Relaxed structures: P42/mbc PdSe(110) on I-42d AgAlSe2(101)

1 cell of PdSe(110) on 3 of AgAlSe2(101), with [001] along [11-1]; the film is strained by +0.8% and −4.6% in the plane and +2.7% along its normal. The learned potential PET-MAD placed the film on the substrate, for up to three pairs of terminations. DFT then relaxed up to 6 Å on each side of the interface, with the rest of the substrate held and the rest of the film rigid, and the same atoms of each slab alone.

The interface (24 Ag, 24 Al, 72 Pd and 120 Se atoms), relaxed in r2SCAN+rVV10:
240
Lattice="-2.9881 6.2045 0 -14.9403 -6.2045 0 0 0 61.44" pbc="T T F"
Se -11.072 -3.287 6.817
Se -8.084 2.917 6.817
Se -2.108 2.917 6.817
Ag -15.181 -4.767 7.413
Ag -12.193 1.438 7.413
Ag -6.217 1.438 7.413
Ag -15.274 -2.007 8.19
Ag -9.298 -2.007 8.19
Ag -6.31 4.197 8.19
Se -16.297 0.427 8.678
Se -10.321 0.427 8.678
Se -4.345 0.427 8.678
Al -11.871 -3.825 8.961
Al -8.883 2.38 8.961
Al -2.907 2.38 8.961
Se -13.204 -1.959 9.74
Se -7.228 -1.959 9.74
Se -4.24 4.245 9.74
Al -11.952 -0.018 10.385
Al -5.976 -0.018 10.385
Al -2.987 6.187 10.385
Se -13.454 1.778 10.84
Se -7.478 1.777 10.84
Se -1.502 1.778 10.84
Ag -14.94 -2.43 11.685
Ag -8.964 -2.43 11.685
Ag -5.976 3.775 11.685
Se -16.652 -0.519 12.34
Se -10.676 -0.519 12.34
Se -4.7 -0.519 12.34
Ag -11.952 -4.812 12.995
Ag -8.964 1.392 12.995
Ag -2.988 1.392 12.995
Se -13.446 -2.797 13.84
Se -7.47 -2.797 13.84
Se -4.482 3.408 13.84
Al -11.952 -0.991 14.304
Al -5.976 -0.991 14.304
Al -2.988 5.214 14.304
Se -13.228 0.92 14.959
Se -7.252 0.92 14.959
Se -1.276 0.92 14.959
Al -14.94 -3.373 15.613
Al -8.964 -3.373 15.613
Al -5.976 2.831 15.613
Se -16.434 -1.567 16.077
Se -10.458 -1.567 16.077
Se -4.482 -1.567 16.077
Ag -14.94 0.448 16.923
Ag -8.964 0.448 16.923
Ag -2.988 0.448 16.923
Se -13.664 -3.845 17.577
Se -10.676 2.359 17.577
Se -4.7 2.359 17.577
Ag -11.952 -1.934 18.232
Ag -5.976 -1.934 18.232
Ag -2.988 4.27 18.232
Se -13.446 0.081 19.078
Se -7.47 0.082 19.078
Se -1.494 0.081 19.078
Al -14.94 -4.317 19.541
Al -11.952 1.887 19.541
Al -5.976 1.887 19.541
Se -16.216 -2.406 20.196
Se -10.24 -2.406 20.196
Se -7.252 3.798 20.196
Al -14.94 -0.495 20.851
Al -8.964 -0.495 20.851
Al -2.988 -0.495 20.851
Se -13.446 -4.894 21.314
Se -10.458 1.311 21.314
Se -4.482 1.311 21.314
Ag -12.052 -2.802 22.068
Ag -8.845 3.234 22.249
Ag -3.002 3.351 22.212
Se -7.625 -1.034 22.742
Se -4.674 5.318 22.837
Se -13.79 -0.995 22.874
Ag -12.145 0.953 23.277
Ag -14.672 -5.37 23.646
Ag -5.719 0.709 23.586
Se -10.583 -3.265 24.212
Se -16.317 -3.288 24.26
Se -7.214 2.808 24.278
Al -9.11 -1.459 24.575
Al -15.057 -1.292 24.913
Al -5.856 4.752 24.863
Se -10.343 0.443 25.12
Al -3.313 2.468 25.479
Se -4.223 0.33 25.727
Se -16.241 0.548 25.832
Al -8.903 2.152 25.814
Se -7.095 -1.918 25.907
Al -12.015 -3.602 26.111
Se -4.374 4.167 26.601
Se -13.722 -2.063 26.717
Se -10.389 -3.018 27.891
Se -11.766 -0.015 28.053
Se -6.393 -1.737 28.223
Se -8.63 1.353 28.162
Pd -12.188 -1.968 29.377
Pd -9.804 -0.747 29.358
Pd -6.793 0.308 29.36
Pd -13.081 1.356 29.497
Pd -10.174 2.65 29.652
Se -5.284 -1.011 30.906
Se -11.637 -3.687 31.012
Se -6.741 2.073 31.039
Se -8.511 -2.131 31.123
Se -13.271 -0.468 31.111
Pd -5.869 4.361 31.241
Se -10.011 0.848 31.29
Pd -15.53 0.406 31.695
Pd -4.667 1.128 31.831
Pd -3.244 5.368 32.215
Pd -1.792 2.513 32.258
Se -2.539 0.191 32.594
Se -14.53 -4.678 32.667
Pd -10.166 -2.926 32.808
Pd -6.752 -1.627 32.792
Pd -11.703 0.185 32.906
Pd -8.304 1.603 32.884
Se -4.127 3.23 32.892
Se -15.91 -1.576 32.996
Pd -13.825 -2.618 33.702
Pd -5.963 4.43 34.041
Se -8.483 -2.244 34.434
Se -9.976 0.857 34.543
Se -11.779 -3.392 34.616
Se -5.193 -1.093 34.616
Se -13.149 -0.582 34.708
Pd -1.016 0.863 34.722
Se -6.807 2.302 34.705
Pd -2.511 3.96 34.792
Pd -15.095 0.605 35.606
Pd -4.866 1.115 35.608
Pd -8.559 -0.441 36.038
Pd -11.396 2.157 36.034
Pd -11.669 -1.669 36.364
Pd -8.29 3.387 36.361
Se -14.294 -4.867 36.461
Se -2.678 0.384 36.462
Se -15.918 -1.476 36.561
Se -4.039 3.197 36.568
Se -10.013 -3.007 37.613
Se -6.953 -1.475 37.617
Se -11.641 0.383 37.716
Se -8.315 1.337 37.719
Pd -14.268 -2.816 37.819
Pd -5.693 4.537 37.817
Pd -17.529 -0.44 38.143
Pd -2.43 2.158 38.147
Pd -6.128 0.605 38.576
Pd -13.828 1.115 38.572
Pd -8.488 -2.237 39.388
Se -12.784 -3.901 39.473
Se -4.183 -0.581 39.474
Pd -9.979 0.853 39.457
Se -14.158 -1.09 39.564
Se -1.012 0.862 39.638
Se -5.8 2.814 39.564
Se -2.509 3.963 39.746
Pd -12.039 -1.837 40.554
Pd -7.919 3.556 40.552
Pd -14.255 -4.68 41.278
Se -9.947 -2.76 41.278
Se -7.022 -1.724 41.274
Pd -2.715 0.2 41.28
Pd -15.752 -1.576 41.358
Se -11.441 0.341 41.361
Se -8.517 1.378 41.36
Pd -4.207 3.294 41.358
Pd -6.427 0.454 42.087
Pd -13.534 1.265 42.084
Se -1.013 0.858 42.892
Se -2.506 3.959 43.001
Se -12.663 -4.195 43.073
Se -4.309 -0.29 43.074
Pd -8.486 -2.24 43.179
Se -14.277 -0.801 43.162
Pd -9.981 0.858 43.25
Se -5.679 2.52 43.165
Pd -12.336 -1.988 44.066
Pd -7.625 3.708 44.064
Pd -16.029 -3.543 44.495
Pd -3.926 5.26 44.492
Pd -15.76 0.285 44.819
Pd -4.199 1.433 44.822
Se -10.148 -2.718 44.92
Se -6.824 -1.765 44.919
Se -11.509 0.095 45.025
Se -8.447 1.626 45.018
Se -14.423 -4.577 46.075
Se -2.543 0.096 46.07
Se -15.786 -1.766 46.176
Se -4.171 3.485 46.174
Pd -6.798 0.286 46.277
Pd -13.163 1.435 46.275
Pd -9.9 -0.944 46.605
Pd -10.058 2.662 46.601
Pd -13.598 -2.497 47.033
Pd -6.358 4.217 47.03
Pd -1.018 0.865 47.845
Se -11.653 -3.683 47.932
Se -5.314 -0.799 47.93
Pd -2.508 3.955 47.915
Se -13.27 -0.289 48.021
Se -6.688 2.012 48.022
Se -8.482 -2.24 48.095
Se -9.979 0.861 48.203
Pd -15.528 0.37 48.645
Pd -4.567 1.287 48.834
Se -2.583 0.254 49.598
Pd -10.21 -2.924 49.737
Pd -6.749 -1.548 49.741
Pd -11.698 0.143 49.802
Pd -8.281 1.626 49.805
Se -4.108 3.433 49.817
Se -15.876 -1.735 49.895
Se -14.462 -4.921 50.006
Pd -13.806 -2.697 50.714
Pd -6.142 4.401 50.707
Se -8.484 -2.214 51.276
Pd -15.427 0.327 51.328
Se -9.99 0.887 51.333
Pd -1.584 1.292 51.423
Pd -2.558 3.795 51.545
Pd -4.407 1.532 51.581
Se -11.702 -3.473 51.658
Se -5.232 -0.962 51.669
Se -13.093 -0.587 51.722
Se -6.886 2.339 51.76
Pd -8.601 -0.374 52.859
Pd -11.368 2.158 52.862
Pd -11.238 -1.541 53.283
Pd -8.74 3.319 53.271
Se -9.575 -2.789 54.601
Se -7.404 -1.629 54.599
Se -11.141 0.485 54.661
Se -8.848 1.29 54.659

The strained slab of P42/mbc PdSe(110) alone (72 Pd and 72 Se atoms), relaxed in r2SCAN+rVV10:
144
Lattice="-2.9881 6.2045 0 -14.9403 -6.2045 0 0 0 40.32" pbc="T T F"
Se -10.816 -3.204 6.674
Se -12.11 -0.189 6.653
Se -7.52 -1.977 6.922
Pd -9.784 -1.015 7.017
Se -8.872 1.25 7.067
Pd -12.166 -1.977 8.281
Pd -7.193 -0.006 8.272
Pd -12.993 1.375 8.311
Pd -10.446 2.397 8.586
Se -5.359 -1.197 9.733
Se -11.525 -3.708 9.897
Se -6.8 1.838 9.902
Se -13.16 -0.444 9.999
Se -8.492 -2.2 10.168
Se -9.915 0.64 10.246
Pd -5.993 4.134 10.167
Pd -15.421 0.375 10.648
Pd -4.73 0.927 10.668
Pd -1.749 2.348 11.239
Pd -3.272 5.252 11.241
Se -2.575 0.031 11.435
Se -14.474 -4.817 11.62
Pd -6.68 -1.85 11.734
Pd -10.146 -2.983 11.774
Pd -11.626 0.061 11.847
Pd -8.314 1.55 11.82
Se -4.108 3.041 11.794
Se -15.899 -1.678 11.873
Pd -13.833 -2.739 12.691
Pd -5.9 4.33 12.991
Se -8.443 -2.352 13.378
Se -9.936 0.749 13.487
Se -11.739 -3.5 13.56
Se -5.153 -1.201 13.559
Se -6.767 2.194 13.649
Se -13.109 -0.69 13.651
Pd -0.976 0.755 13.665
Pd -2.471 3.853 13.736
Pd -15.055 0.497 14.55
Pd -4.826 1.007 14.552
Pd -8.519 -0.549 14.981
Pd -11.356 2.049 14.978
Pd -11.629 -1.777 15.308
Pd -8.25 3.28 15.305
Se -14.254 -4.975 15.405
Se -2.637 0.276 15.406
Se -15.877 -1.584 15.504
Se -3.999 3.089 15.511
Se -9.973 -3.115 16.556
Se -6.913 -1.583 16.561
Se -11.601 0.275 16.66
Se -8.275 1.229 16.662
Pd -14.227 -2.924 16.763
Pd -5.653 4.429 16.761
Pd -17.488 -0.548 17.087
Pd -2.39 2.05 17.091
Pd -6.088 0.497 17.519
Pd -13.788 1.007 17.516
Pd -8.448 -2.345 18.331
Se -12.744 -4.009 18.416
Se -4.143 -0.689 18.418
Pd -9.939 0.745 18.401
Se -14.118 -1.198 18.508
Se -5.76 2.706 18.507
Se -0.972 0.754 18.581
Se -2.469 3.855 18.689
Pd -11.999 -1.945 19.498
Pd -7.879 3.448 19.496
Pd -14.215 -4.788 20.221
Se -9.907 -2.868 20.221
Se -6.982 -1.832 20.218
Pd -2.675 0.092 20.223
Pd -15.712 -1.684 20.302
Se -11.401 0.233 20.305
Se -8.477 1.27 20.304
Pd -4.167 3.186 20.302
Pd -6.387 0.346 21.03
Pd -13.493 1.157 21.027
Se -0.973 0.751 21.835
Se -2.466 3.851 21.944
Se -12.623 -4.303 22.017
Se -4.269 -0.398 22.017
Pd -8.446 -2.348 22.123
Se -14.237 -0.908 22.106
Se -5.639 2.412 22.109
Pd -9.941 0.75 22.193
Pd -12.296 -2.096 23.01
Pd -7.584 3.6 23.007
Pd -15.989 -3.651 23.439
Pd -3.886 5.152 23.435
Pd -15.72 0.177 23.762
Pd -4.159 1.325 23.765
Se -10.108 -2.826 23.864
Se -6.784 -1.873 23.862
Se -11.469 -0.013 23.969
Se -8.407 1.518 23.962
Se -14.383 -4.685 25.019
Se -2.502 -0.012 25.014
Se -15.745 -1.874 25.12
Se -4.131 3.377 25.117
Pd -6.757 0.178 25.221
Pd -13.123 1.327 25.218
Pd -9.86 -1.052 25.549
Pd -10.018 2.554 25.544
Pd -13.558 -2.605 25.977
Pd -6.318 4.109 25.973
Pd -0.978 0.757 26.789
Se -11.613 -3.791 26.875
Se -5.274 -0.907 26.874
Pd -2.468 3.847 26.858
Se -8.442 -2.348 27.039
Se -13.23 -0.397 26.965
Se -6.648 1.904 26.965
Se -9.939 0.753 27.147
Pd -15.488 0.262 27.589
Pd -4.527 1.179 27.777
Se -2.542 0.147 28.541
Pd -10.17 -3.032 28.681
Pd -6.708 -1.656 28.684
Pd -11.658 0.035 28.746
Pd -8.241 1.518 28.749
Se -15.836 -1.843 28.839
Se -4.068 3.325 28.761
Se -14.422 -5.029 28.95
Pd -13.766 -2.804 29.658
Pd -6.102 4.293 29.651
Se -8.444 -2.322 30.219
Pd -15.387 0.219 30.271
Se -9.95 0.779 30.277
Pd -1.544 1.184 30.366
Pd -4.367 1.424 30.525
Pd -2.518 3.687 30.488
Se -11.662 -3.581 30.601
Se -5.192 -1.07 30.613
Se -13.053 -0.695 30.666
Se -6.846 2.231 30.704
Pd -8.561 -0.482 31.802
Pd -11.328 2.05 31.805
Pd -11.198 -1.649 32.227
Pd -8.7 3.211 32.215
Se -9.535 -2.897 33.545
Se -7.364 -1.737 33.543
Se -11.101 0.377 33.605
Se -8.808 1.182 33.603

The interface (24 Ag, 24 Al, 72 Pd and 120 Se atoms), relaxed in r2SCAN+rVV10:
240
Lattice="-2.9881 6.2045 0 -14.9403 -6.2045 0 0 0 60.48" pbc="T T F"
Se -16.347 0.529 6.558
Se -10.371 0.529 6.558
Se -4.395 0.529 6.558
Se -13.283 -1.838 7.381
Se -7.307 -1.838 7.381
Se -4.319 4.367 7.381
Al -12.325 -3.951 7.666
Al -9.337 2.254 7.666
Al -3.361 2.254 7.666
Al -11.924 -0.061 8.218
Al -5.948 -0.061 8.218
Al -2.96 6.144 8.218
Se -13.302 1.885 8.805
Se -7.326 1.885 8.805
Se -1.349 1.885 8.805
Ag -14.767 -2.226 9.51
Ag -8.791 -2.226 9.51
Ag -5.803 3.979 9.51
Se -16.661 -0.514 10.237
Se -10.685 -0.514 10.237
Se -4.709 -0.514 10.237
Ag -11.941 -4.8 10.824
Ag -8.952 1.404 10.824
Ag -2.976 1.404 10.824
Se -13.446 -2.797 11.727
Se -7.47 -2.797 11.727
Se -4.482 3.408 11.727
Al -11.952 -0.991 12.191
Al -5.976 -0.991 12.191
Al -2.988 5.214 12.191
Se -13.228 0.92 12.846
Se -7.252 0.92 12.846
Se -1.276 0.92 12.846
Al -14.94 -3.373 13.5
Al -8.964 -3.373 13.5
Al -5.976 2.831 13.5
Se -16.434 -1.567 13.964
Se -10.458 -1.567 13.964
Se -4.482 -1.567 13.964
Ag -14.94 0.448 14.81
Ag -8.964 0.448 14.81
Ag -2.988 0.448 14.81
Se -13.664 -3.845 15.465
Se -10.676 2.359 15.465
Se -4.7 2.359 15.465
Ag -11.952 -1.934 16.119
Ag -5.976 -1.934 16.119
Ag -2.988 4.27 16.119
Se -13.446 0.081 16.965
Se -7.47 0.082 16.965
Se -1.494 0.081 16.965
Al -14.94 -4.317 17.429
Al -11.952 1.887 17.429
Al -5.976 1.887 17.429
Se -16.216 -2.406 18.083
Se -10.24 -2.406 18.083
Se -7.252 3.798 18.083
Al -14.94 -0.495 18.738
Al -8.964 -0.495 18.738
Al -2.988 -0.495 18.738
Se -13.446 -4.894 19.202
Se -10.458 1.311 19.202
Se -4.482 1.311 19.202
Ag -11.952 -2.878 20.047
Ag -8.964 3.326 20.047
Ag -2.988 3.326 20.047
Se -13.664 -0.967 20.702
Se -7.688 -0.967 20.702
Se -4.7 5.237 20.702
Ag -14.864 -5.358 21.356
Ag -11.86 0.859 21.387
Ag -5.94 0.938 21.434
Se -10.383 -3.287 22.113
Se -1.484 2.809 22.169
Se -7.47 2.978 22.241
Al -14.957 -1.597 22.591
Al -8.93 -1.453 22.689
Al -5.915 4.751 22.704
Se -16.234 0.298 23.337
Se -10.195 0.47 23.371
Se -4.181 0.481 23.378
Al -11.939 -3.971 23.765
Al -8.858 2.378 24.134
Al -2.845 2.371 24.118
Se -13.476 -2.25 24.336
Se -4.156 4.416 24.327
Se -7.492 -2.041 24.506
Ag -6.302 0.328 24.852
Ag -15.008 -5.509 25.245
Ag -11.65 -0.62 25.325
Se -13.597 1.524 25.639
Ag -5.866 3.189 25.585
Se -7.831 1.907 26.212
Ag -9.554 -2.454 26.304
Se -2.068 1.887 26.292
Ag -15.064 -2.756 26.627
Se -12.294 -4.852 27.378
Se -10.008 -0.16 27.35
Se -13.028 -1.512 27.659
Se -10.828 2.587 28.017
Pd -15.009 -0.677 28.718
Pd -11.855 0.559 28.832
Pd -8.697 -1.55 28.873
Pd -11.668 -3.034 28.997
Se -16.577 0.463 30.301
Se -7.105 -2.717 30.421
Se -15.073 -2.501 30.364
Se -8.489 0.368 30.408
Pd -7.59 2.822 30.359
Pd -2.758 -0.919 30.462
Pd -1.002 1.299 30.462
Se -13.273 1.815 30.464
Pd -4.861 2.691 30.542
Se -11.747 -1.215 30.62
Pd -6.402 -0.541 31.252
Pd -2.233 4.514 31.278
Se -2.848 2.287 31.949
Pd -12.025 -4.978 32.115
Pd -8.622 -3.571 32.123
Se -4.398 -1.599 32.104
Pd -13.485 -1.894 32.197
Pd -10.06 -0.429 32.2
Se -5.848 1.518 32.301
Se -4.2 5.527 32.253
Pd -7.87 2.424 33.115
Pd -0.832 1.493 33.181
Se -10.303 -4.248 33.743
Se -13.598 -5.397 33.925
Se -11.795 -1.148 33.851
Se -10 3.107 33.924
Se -14.969 -2.587 34.016
Pd -2.835 -1.142 34.03
Se -8.627 0.297 34.013
Pd -4.33 1.956 34.1
Pd -16.914 -1.399 34.915
Pd -6.685 -0.89 34.917
Pd -10.379 -2.446 35.346
Pd -13.215 0.153 35.342
Pd -13.489 -3.674 35.672
Pd -10.109 1.383 35.669
Se -4.497 -1.621 35.771
Se -4.161 5.537 35.769
Se -5.858 1.192 35.876
Se -2.797 2.723 35.869
Se -8.773 -3.479 36.926
Se -14.82 1.193 36.921
Se -13.461 -1.622 37.025
Se -10.135 -0.668 37.027
Pd -1.147 1.383 37.128
Pd -7.513 2.532 37.125
Pd -4.25 0.154 37.456
Pd -4.407 3.76 37.451
Pd -7.948 -1.4 37.884
Pd -15.648 -0.89 37.881
Pd -10.308 -4.242 38.696
Se -14.603 -5.906 38.781
Pd -11.798 -1.152 38.766
Se -8.99 3.619 38.783
Se -15.977 -3.095 38.872
Se -2.831 -1.142 38.946
Se -7.62 0.809 38.872
Se -4.328 1.958 39.054
Pd -13.859 -3.842 39.862
Pd -9.739 1.551 39.861
Se -11.766 -4.765 40.586
Pd -4.535 -1.804 40.588
Se -11.83 2.475 40.583
Pd -4.122 5.724 40.586
Se -13.261 -1.664 40.669
Se -10.336 -0.626 40.669
Pd -6.027 1.289 40.667
Pd -2.631 2.624 40.666
Pd -8.247 -1.551 41.395
Pd -15.353 -0.74 41.392
Se -2.832 -1.146 42.2
Se -4.325 1.954 42.309
Se -6.128 -2.295 42.382
Se -17.471 0.005 42.381
Pd -10.305 -4.244 42.488
Se -16.097 -2.805 42.471
Se -7.499 0.515 42.473
Pd -11.8 -1.146 42.558
Pd -14.155 -3.993 43.374
Pd -9.444 1.703 43.372
Pd -2.908 0.657 43.803
Pd -5.745 3.255 43.8
Pd -6.019 -0.572 44.13
Pd -2.639 4.485 44.127
Se -11.967 -4.723 44.228
Se -11.631 2.435 44.227
Se -13.329 -1.91 44.334
Se -10.267 -0.379 44.327
Se -1.302 -0.377 45.383
Se -7.35 4.296 45.379
Se -5.99 1.481 45.482
Se -2.665 2.434 45.485
Pd -8.617 -1.719 45.585
Pd -14.983 -0.57 45.583
Pd -11.72 -2.949 45.913
Pd -11.878 0.658 45.909
Pd -15.418 -4.502 46.342
Pd -8.178 2.212 46.338
Se -7.133 -2.804 47.239
Pd -2.838 -1.14 47.154
Se -16.461 0.517 47.24
Pd -4.328 1.951 47.223
Se -15.09 -2.293 47.33
Se -8.507 0.007 47.33
Se -10.301 -4.245 47.403
Se -11.798 -1.144 47.511
Pd -2.407 4.57 47.954
Pd -6.386 -0.718 48.142
Se -4.402 -1.75 48.906
Pd -12.029 -4.928 49.046
Pd -8.568 -3.553 49.049
Pd -13.517 -1.862 49.111
Pd -10.1 -0.379 49.113
Se -5.927 1.428 49.125
Se -2.755 2.465 49.203
Se -4.33 5.483 49.314
Pd -15.625 -4.701 50.022
Pd -7.962 2.396 50.015
Se -10.304 -4.219 50.584
Se -11.81 -1.118 50.641
Pd -2.306 4.527 50.636
Pd -3.404 -0.713 50.731
Pd -6.226 -0.472 50.89
Pd -4.378 1.79 50.853
Se -13.521 -5.478 50.966
Se -14.912 -2.592 51.031
Se -10.04 3.238 50.977
Se -8.705 0.334 51.069
Pd -10.421 -2.378 52.167
Pd -13.188 0.153 52.17
Pd -13.058 -3.546 52.592
Pd -10.559 1.314 52.579
Se -9.224 -3.634 53.908
Se -14.383 1.411 53.91
Se -12.96 -1.519 53.969
Se -10.667 -0.715 53.967
